Relaxed surfaces of Hf2Pb3O10 (P21/c)

Miller indices refer to the conventional cell with roughly a = 26.1 Å, b = 5.3 Å, c = 5.4 Å, beta = 99.0°. A slab's termination, or an adsorbate's site, needn't be the most stable one. Unless it was free, the lattice is the bulk crystal's, which may come from another functional.

A (100) slab (16 Hf, 80 O and 24 Pb atoms), relaxed in r2SCAN with the first 84 atoms held:
120
Lattice="5.4927 0 0 0 10.4288 0 0 0 41.3843" pbc="T T F"
Hf 1.544 0.147 11.901
Hf 4.291 2.46 11.901
Hf 1.544 5.361 11.901
Hf 4.291 7.675 11.901
O 3.264 0.999 12.93
O 0.518 1.609 12.93
O 3.264 6.213 12.93
O 0.518 6.823 12.93
O 4.465 3.606 13.582
O 1.719 4.216 13.582
O 4.465 8.82 13.582
O 1.719 9.43 13.582
Hf 0.692 2.754 14.611
Hf 3.438 5.068 14.611
Hf 0.692 7.968 14.611
Hf 3.438 10.282 14.611
O 1.861 1.186 15.421
O 4.608 1.422 15.421
O 1.861 6.4 15.421
O 4.608 6.636 15.421
O 2.281 3.767 16.004
O 5.028 4.054 16.004
O 2.281 8.981 16.004
O 5.028 9.269 16.004
Pb 0.92 0.109 17.041
Pb 3.666 2.498 17.041
Pb 0.92 5.323 17.041
Pb 3.666 7.713 17.041
O 2.844 0.758 17.952
O 0.098 1.849 17.952
O 2.844 5.973 17.952
O 0.098 7.063 17.952
O 3.67 3.389 19.012
O 0.924 4.432 19.012
O 3.67 8.604 19.012
O 0.924 9.647 19.012
Pb 0.081 2.708 19.937
Pb 2.827 5.113 19.937
Pb 0.081 7.923 19.937
Pb 2.827 10.327 19.937
O 4.159 1.239 20.948
O 1.413 1.368 20.948
O 4.159 6.454 20.948
O 1.413 6.582 20.948
O 4.642 3.871 21.534
O 1.896 3.951 21.534
O 4.642 9.085 21.534
O 1.896 9.165 21.534
Pb 0.381 0.126 22.5
Pb 3.127 2.481 22.5
Pb 0.381 5.34 22.5
Pb 3.127 7.696 22.5
O 2.119 0.956 23.592
O 4.865 1.652 23.592
O 2.119 6.17 23.592
O 4.865 6.866 23.592
O 3.371 3.637 24.3
O 0.625 4.184 24.3
O 3.371 8.852 24.3
O 0.625 9.399 24.3
Hf 5.067 2.797 25.32
Hf 2.321 5.025 25.32
Hf 5.067 8.011 25.32
Hf 2.321 10.239 25.32
O 0.825 1.325 26.185
O 3.571 1.283 26.185
O 0.825 6.539 26.185
O 3.571 6.497 26.185
O 1.157 3.89 26.712
O 3.903 3.932 26.712
O 1.157 9.104 26.712
O 3.903 9.146 26.712
Hf 5.153 0.19 27.577
Hf 2.407 2.418 27.577
Hf 5.153 5.404 27.577
Hf 2.407 7.632 27.577
O 1.357 1.03 28.596
O 4.103 1.577 28.596
O 1.357 6.244 28.596
O 4.103 6.792 28.596
O 2.609 3.563 29.305
O 5.355 4.259 29.305
O 2.609 8.777 29.305
O 5.355 9.473 29.305
O 1.366 5.842 8.055
O 4.113 7.194 8.055
O 2.237 4.85 8.161
O 4.983 8.186 8.161
O 4.987 3.457 8.479
O 2.241 9.579 8.479
Pb 4.215 5.151 9.43
Pb 1.469 7.885 9.43
Pb 1.345 2.863 9.513
Pb 4.092 10.173 9.513
O 5.449 1.22 10.487
O 2.703 1.387 10.487
O 0.015 6.436 10.55
O 2.762 6.6 10.55
O 3.057 3.983 10.957
O 0.311 9.053 10.957
O 0.318 3.859 11.146
O 3.065 9.177 11.146
Pb 4.332 2.738 30.34
Pb 1.586 10.298 30.34
Pb 1.607 5.098 30.447
Pb 4.353 7.938 30.447
O 2.998 1.116 31.324
O 0.252 1.492 31.324
O 0.139 6.519 31.467
O 2.885 6.517 31.467
O 3.361 3.818 31.871
O 0.615 9.217 31.871
O 0.778 4.076 32.307
O 3.525 8.96 32.307
Pb 4.589 0.299 32.873
Pb 1.843 2.308 32.873
Pb 4.477 5.288 33.032
Pb 1.731 7.748 33.032
O 0.78 0.829 33.983
O 3.526 1.778 33.983

A (100) slab (8 Hf, 40 O and 12 Pb atoms), relaxed in r2SCAN with the first 40 atoms held:
60
Lattice="5.2144 0 0 0 5.4927 0 0 0 40.3237" pbc="T T F"
O 3.606 0.518 11.87
O 4.216 3.264 11.87
O 0.999 1.719 12.521
O 1.609 4.465 12.521
Hf 2.46 0.692 13.551
Hf 0.147 3.438 13.551
O 4.029 1.861 14.36
O 3.793 4.608 14.36
O 1.447 2.281 14.944
O 1.16 5.028 14.944
Pb 5.105 0.92 15.98
Pb 2.716 3.666 15.98
O 3.365 0.098 16.891
O 4.456 2.844 16.891
O 0.782 0.924 17.952
O 1.825 3.67 17.952
Pb 2.506 0.081 18.877
Pb 0.101 2.827 18.877
O 3.846 1.413 19.888
O 3.975 4.159 19.888
O 1.263 1.896 20.473
O 1.344 4.642 20.473
Pb 5.088 0.381 21.439
Pb 2.733 3.127 21.439
O 4.259 2.119 22.531
O 3.563 4.865 22.531
O 1.03 0.625 23.239
O 1.577 3.371 23.239
Hf 0.19 2.321 24.259
Hf 2.418 5.067 24.259
O 3.89 0.825 25.124
O 3.932 3.571 25.124
O 1.325 1.157 25.651
O 1.283 3.903 25.651
Hf 2.797 2.407 26.516
Hf 5.025 5.153 26.516
O 4.184 1.357 27.536
O 3.637 4.103 27.536
O 1.652 2.609 28.244
O 0.956 5.355 28.244
O 0.781 2.571 7.368
O 1.826 5.317 7.368
Pb 2.304 1.523 8.452
Pb 0.304 4.269 8.452
O 3.762 2.71 9.422
O 4.06 5.456 9.422
O 1.382 0.354 10.062
O 1.225 3.1 10.062
Hf 5.039 1.555 10.841
Hf 2.783 4.302 10.841
Pb 0.147 1.585 29.333
Pb 2.46 4.332 29.333
O 3.907 0.099 30.265
O 3.915 2.845 30.265
O 1.326 0.621 30.962
O 1.282 3.367 30.962
Pb 2.878 1.738 31.869
Pb 4.944 4.484 31.869
O 4.339 0.644 32.964
O 3.483 3.39 32.964

A (011) slab (24 Hf, 120 O and 36 Pb atoms), relaxed in r2SCAN:
180
Lattice="7.5736 0 0 -2.1767 26.4651 0 0 0 25.0252" pbc="T T F"
O 3.273 18.827 6.899
O 7.129 5.353 7.411
O -1.164 15.695 7.389
O 5.784 21.495 7.41
O 0.301 0.025 7.622
O 4.538 2.35 7.628
O -0.647 10.686 7.59
O -0.225 18.628 7.648
O 4.213 7.719 7.651
O 3.054 23.666 7.746
O 1.078 2.636 7.849
O 3.683 12.962 7.815
O 0.634 8.051 7.941
Pb 1.649 19.6 7.947
Pb 5.12 19.63 7.879
Pb 6.503 3.545 8.1
Pb 2.92 3.612 8.108
Pb 5.943 8.989 8.145
O 0.111 13.256 8.102
O -0.656 24.063 8.109
Pb 2.484 9.006 8.156
Hf 2.008 14.074 8.191
Hf 5.523 14.171 8.202
Hf 1.322 24.786 8.234
O 3.743 15.307 8.3
Hf 4.8 24.94 8.311
O 4.173 10.272 8.396
O 2.348 5.612 8.54
O 1.1 21.591 8.463
O 3.022 26.015 8.483
O 1.36 15.897 8.804
O 2.789 0.09 8.896
Pb -0.531 16.897 9.023
O 4.74 4.494 9.054
O 1.804 10.827 9.104
O 5.049 17.868 9.069
O 3.473 20.358 9.103
Pb 0.409 6.274 9.243
Hf 0.954 1.02 9.267
O 6.506 1.845 9.331
Pb -0.841 22.227 9.257
Hf -0.055 11.594 9.367
Pb 2.951 22.319 9.518
Hf 4.571 1.072 9.65
O 6.072 7.312 9.583
Pb 3.225 16.878 9.593
Pb 4.146 6.386 9.659
Hf 3.694 11.772 9.7
O 5.611 12.58 9.67
O 1.659 18.383 9.787
O -1.255 20.223 9.835
O 4.827 23.314 9.831
O 2.842 2.373 9.921
O -0.026 4.318 9.98
O 2.675 7.919 9.993
O 2.178 13.233 9.951
O 5.972 15.075 9.955
O 1.483 23.953 9.962
O 6.543 9.903 10.076
O 5.371 25.785 10.062
O -0.59 17.592 11.141
O 3.57 10.522 11.305
O 2.924 15.606 11.261
O 2.17 21.38 11.318
O -0.569 23.176 11.35
O 2.144 26.293 11.266
O 0.732 1.712 11.38
O 3.387 5.311 11.406
O 0.54 7.156 11.391
O 0.085 12.46 11.403
O 5.033 2.258 11.516
O 3.784 18.195 11.518
Hf 6.047 13.843 11.577
Pb 5.694 19.251 11.623
Pb 6.898 3.313 11.74
O 4.118 12.986 11.725
Pb 1.79 19.311 11.75
Hf 5.252 24.521 11.713
Pb 6.548 8.659 11.81
Pb 2.916 3.262 11.873
O 4.615 7.686 11.91
Hf 1.967 13.854 11.925
Hf 1.191 24.555 11.949
Pb 2.541 8.707 11.96
O 3.285 23.783 11.956
O 0.256 14.869 12.115
O 0.788 9.822 12.273
O 5.035 21.192 12.267
O -0.537 25.58 12.273
O 6.219 5.244 12.451
O -0.035 20.04 12.575
O 1.148 4.092 12.758
O 5.396 15.462 12.752
O 4.544 26.17 12.753
O 5.928 10.415 12.911
Hf 4.993 0.729 13.076
O 2.899 1.501 13.069
Hf 4.217 11.43 13.1
Pb 3.642 16.577 13.065
O 1.569 17.598 13.115
Pb -0.364 16.625 13.215
Pb 3.268 22.022 13.152
Hf 0.932 0.763 13.312
Pb 4.394 5.973 13.275
O 2.066 12.298 13.3
Pb -0.714 21.971 13.285
Pb 0.49 6.033 13.402
Hf 0.137 11.441 13.448
O 2.4 7.089 13.508
O 1.151 23.026 13.509
O 6.098 12.824 13.623
O 5.644 18.128 13.634
O 2.796 19.973 13.62
O 5.452 23.572 13.646
O 6.753 2.108 13.675
O 4.013 3.904 13.707
O 2.613 14.762 13.72
O 3.259 9.678 13.765
O 1.863 25.456 13.759
O 6.773 7.692 13.884
O -0.359 15.381 14.949
O 3.509 17.365 15.032
O -1.364 20.966 15.045
O -1.364 25.964 14.964
O 4.701 1.331 15.063
O 0.212 10.209 15.07
O 4.006 12.051 15.074
O 3.342 22.911 15.104
O 1.357 1.97 15.194
O -0.135 5.061 15.19
O 4.525 6.901 15.238
Hf 2.489 13.512 15.325
Pb 2.958 8.406 15.433
O 0.573 12.704 15.355
O 0.112 17.972 15.443
Pb 2.037 18.898 15.367
Hf 1.613 24.212 15.376
Pb 3.233 2.965 15.508
Hf 6.239 13.69 15.658
O -0.322 23.439 15.694
Pb 7.024 3.057 15.769
Pb 5.775 19.01 15.783
Hf 5.23 24.264 15.758
O 2.711 4.926 15.923
O 4.38 14.457 15.921
O 1.135 7.416 15.956
Pb 6.715 8.387 16.002
O 1.443 20.79 15.971
O 3.395 25.194 16.129
O 4.824 9.387 16.221
O 3.836 19.672 16.485
O 0.985 25.734 16.542
O 5.084 3.693 16.562
O 2.01 15.012 16.629
Hf 1.383 0.344 16.714
O 2.441 9.977 16.725
Hf 4.862 0.498 16.791
Hf 0.661 11.113 16.823
Hf 4.176 11.21 16.834
O 6.84 1.221 16.917
O 6.072 12.028 16.923
Pb 0.241 16.295 16.88
Pb 3.7 16.278 16.869
Pb -0.319 21.739 16.925
Pb 3.264 21.672 16.917
Pb 1.064 5.654 17.146
Pb 4.535 5.684 17.079
O 5.55 17.232 17.085
O 2.501 12.322 17.211
O 5.106 22.648 17.176
O 3.13 1.618 17.28
O 6.408 6.656 17.377
O -0.743 14.598 17.435
O 1.971 17.565 17.374
O 1.645 22.934 17.397
O -1.69 25.259 17.404
O 0.4 3.789 17.615
O -0.226 9.589 17.636
O -0.945 19.931 17.614
O 2.91 6.457 18.126

A (201) slab (24 Hf, 120 O and 36 Pb atoms), relaxed in r2SCAN with the first 80 atoms held:
180
Lattice="5.2144 0 0 0 29.8624 0 0 0 30.2409" pbc="T T F"
O 3.951 15.31 11.77
Hf 2.797 19.743 12.047
O 1.609 5.782 12.164
O 1.422 8.639 12.237
Pb 2.498 10.511 12.31
O 3.932 21.518 12.424
O 3.563 24.415 12.353
O 1.368 15.019 12.47
O 0.758 11.701 12.609
Pb 0.126 16.873 12.656
Pb 5.088 25.852 12.732
O 4.456 1.162 12.779
O 3.846 27.706 12.918
O 1.652 18.31 13.035
O 1.283 21.208 12.964
Pb 2.716 2.352 13.078
O 3.793 4.224 13.151
O 3.606 7.081 13.224
Hf 2.418 22.983 13.341
Hf 5.068 8.472 13.649
O 1.263 27.415 13.618
Pb 0.101 29.262 13.693
O 1.16 3.905 13.796
O 4.432 13.538 13.81
O 1.03 24.376 13.791
O 1.825 0.612 14.005
O 3.767 10.244 14.019
O 3.637 19.636 14.023
Pb 2.708 14.75 14.121
Hf 2.46 5.678 14.166
O 3.871 16.596 14.196
Hf 5.025 21.029 14.474
O 0.999 7.068 14.59
O 1.186 9.926 14.663
Pb 0.109 11.798 14.736
O 4.259 25.702 14.779
O 1.239 16.306 14.897
O 3.89 22.804 14.85
O 1.849 12.988 15.036
Pb 2.481 18.16 15.082
O 3.365 2.448 15.205
Pb 2.733 27.138 15.159
O 3.975 28.993 15.344
O 1.325 22.494 15.391
Pb 5.105 3.638 15.505
O 0.956 19.597 15.461
O 4.029 5.51 15.578
O 4.216 8.368 15.651
Hf 0.19 24.269 15.767
O 1.344 28.702 16.045
Pb 2.506 0.686 16.12
Hf 2.754 9.758 16.075
O 1.447 5.191 16.222
O 3.389 14.824 16.236
O 1.577 25.662 16.217
O 0.782 1.898 16.431
O 4.054 11.531 16.445
O 4.184 20.923 16.45
Pb 5.113 16.036 16.547
Hf 0.147 6.964 16.592
O 3.951 17.883 16.623
Hf 2.797 22.315 16.9
O 1.609 8.354 17.017
O 1.422 11.212 17.09
Pb 2.498 13.084 17.163
O 3.563 26.988 17.206
O 1.368 17.592 17.323
O 3.932 24.091 17.277
O 0.758 14.274 17.462
Pb 0.126 19.446 17.509
O 4.456 3.735 17.631
Pb 5.088 28.425 17.585
O 3.846 0.416 17.771
O 1.283 23.78 17.817
Pb 2.716 4.925 17.931
O 1.652 20.883 17.888
O 3.793 6.797 18.004
O 3.606 9.654 18.077
Hf 2.418 25.555 18.194
O 1.263 0.126 18.471
O 3.468 21.651 7.36
O 3.992 25.13 7.432
O 4.219 28.315 7.483
Pb 4.706 23.263 7.908
O 3.462 1.762 8.05
O 1.161 19.129 8.164
Pb 2.77 29.683 8.274
O 3.514 4.616 8.381
Pb 5.117 26.701 8.509
O 4.345 10.906 8.681
Hf 2.326 20.613 8.655
O 1.139 24.885 8.683
O 3.656 14.056 8.894
O 0.931 22.029 8.909
O 3.799 17.176 9.016
O 1.584 28.039 9.04
O 1.254 1.368 9.069
Hf 4.815 5.903 9.13
Hf 2.573 3.148 9.339
O 3.718 7.655 9.283
Pb 2.776 12.205 9.368
Hf 5.166 18.418 9.622
O 0.985 4.53 9.714
O 1.082 7.432 9.76
Pb 5.13 9.278 9.766
O 3.944 23.064 9.902
O 1.243 13.734 10.005
Pb 2.698 15.62 9.986
O 3.897 20.199 9.962
O 1.735 10.469 10.12
Pb 2.529 24.629 10.298
O 3.843 26.392 10.269
O 3.589 29.55 10.259
O 1.152 17.005 10.501
O 1.34 20.114 10.598
Pb 5.19 1.055 10.663
O 4.045 2.91 10.715
O 4.115 5.717 10.935
Hf 0.102 21.759 10.916
Hf 2.67 7.284 11.185
O 1.247 26.19 11.166
Pb 2.507 27.946 11.202
O 1.469 2.679 11.406
O 3.485 12.224 11.383
O 1.426 23.175 11.406
O 4.023 9.021 11.614
O 4.273 18.385 11.606
Pb 5.202 13.495 11.696
O 0.932 29.262 11.65
Hf 0.196 4.357 11.815
Hf 5.018 11.078 18.426
Pb 0.012 1.941 18.545
O 1.191 6.414 18.627
O 4.282 16.036 18.591
O 0.941 26.913 18.635
O 3.745 12.756 18.835
O 3.789 22.123 18.835
O 1.729 3.212 18.858
Pb 2.707 17.352 19.039
Hf 2.545 8.151 19.056
O 3.967 19.108 19.075
O 1.1 9.719 19.306
Hf 5.112 23.539 19.325
O 1.17 12.526 19.526
Pb 0.025 14.381 19.578
O 3.875 25.184 19.643
O 4.062 28.294 19.74
Pb 2.685 20.67 19.943
O 1.625 15.748 19.982
O 1.371 18.907 19.972
O 3.479 4.966 20.121
O 3.972 1.701 20.236
O 1.271 22.234 20.339
O 1.318 25.1 20.279
Pb 2.516 29.678 20.255
Pb 0.084 6.158 20.475
O 4.132 8.003 20.481
O 4.229 10.906 20.527
Hf 0.049 26.88 20.619
Pb 2.439 3.231 20.873
Hf 2.642 12.287 20.902
O 1.496 7.78 20.958
Hf 0.4 9.533 21.111
O 3.96 14.068 21.172
O 3.63 17.259 21.2
O 1.415 28.122 21.225
O 1.558 1.38 21.347
O 4.284 23.269 21.332
O 0.869 4.53 21.56
O 4.076 20.413 21.558
Hf 2.889 24.685 21.585
Pb 0.097 18.597 21.732
O 1.7 10.82 21.86
Pb 2.445 15.615 21.967
O 4.053 26.169 22.077
O 1.752 13.674 22.191
Pb 0.508 22.035 22.333
O 0.995 16.983 22.758
O 1.222 20.168 22.809
O 1.747 23.647 22.881
